Relaxed surfaces of NiSiAl (F-43m)

Miller indices refer to the conventional cell with roughly a = 5.5 Å. A slab's termination, or an adsorbate's site, needn't be the most stable one. Unless it was free, the lattice is the bulk crystal's, which may come from another functional.

A (111) slab (3 Al, 3 Ni and 3 Si atoms), relaxed in RPBE with the first 5 atoms held:
9
Lattice="3.9339 0 0 -1.967 3.4069 0 0 0 22.0101" pbc="T T F"
Si 1.967 1.136 5.937
Ni 0 0 6.521
Al 0 2.271 7.339
Si 0 0 8.952
Ni 0 2.271 9.755
Al 1.967 1.136 10.521
Si 0 2.271 12.189
Ni 1.967 1.136 12.908
Al 0 0 13.641

A (111) slab with CO added as an adsorbate (9 Al, 1 C, 9 Ni, 1 O and 9 Si atoms), relaxed in RPBE with the first 15 atoms held:
29
Lattice="0 6.8137 0 -5.9009 3.4069 0 0 0 22.0101" pbc="T T F"
Si -1.967 1.136 5.937
Si -3.934 4.542 5.937
Si 0 4.542 5.937
Ni 0 0 6.521
Ni -1.967 3.407 6.521
Ni -3.934 6.814 6.521
Al -3.934 2.271 7.339
Al 0 2.271 7.339
Al -1.967 5.678 7.339
Si 0 0 8.952
Si -1.967 3.407 8.952
Si -3.934 6.814 8.952
Ni -3.934 2.271 9.755
Ni 0 2.271 9.755
Ni -1.967 5.678 9.755
Al -3.933 4.542 10.456
Al 0 4.543 10.456
Al -1.967 1.136 10.587
Si -3.915 2.26 12.141
Si -0.017 2.261 12.141
Si -1.967 5.701 12.142
Ni -3.933 4.543 12.847
Ni 0 4.543 12.847
Ni -1.965 1.137 13.25
Al -5.818 3.359 13.571
Al -1.967 3.503 13.57
Al -4.015 6.767 13.574
C -1.959 1.146 15.032
O -1.955 1.152 16.204

A (111) slab with CO added as an adsorbate (9 Al, 1 C, 9 Ni, 1 O and 9 Si atoms), relaxed in RPBE with the first 15 atoms held:
29
Lattice="0 6.8137 0 -5.9009 3.4069 0 0 0 22.0101" pbc="T T F"
Si -1.967 1.136 5.937
Si -3.934 4.542 5.937
Si 0 4.542 5.937
Ni 0 0 6.521
Ni -1.967 3.407 6.521
Ni -3.934 6.814 6.521
Al -3.934 2.271 7.339
Al 0 2.271 7.339
Al -1.967 5.678 7.339
Si 0 0 8.952
Si -1.967 3.407 8.952
Si -3.934 6.814 8.952
Ni -3.934 2.271 9.755
Ni 0 2.271 9.755
Ni -1.967 5.678 9.755
Al -1.967 1.14 10.487
Al -3.932 4.541 10.462
Al -5.895 7.958 10.455
Si -5.868 5.719 12.14
Si -3.88 2.286 12.173
Si -1.938 5.69 12.18
Ni -1.941 1.184 12.899
Ni -3.86 4.579 12.868
Ni -5.858 7.996 12.888
Al -5.852 3.482 13.487
Al -3.879 6.822 13.706
Al -1.969 3.428 13.803
C -0.119 3.912 14.635
O -5.056 6.937 15.35
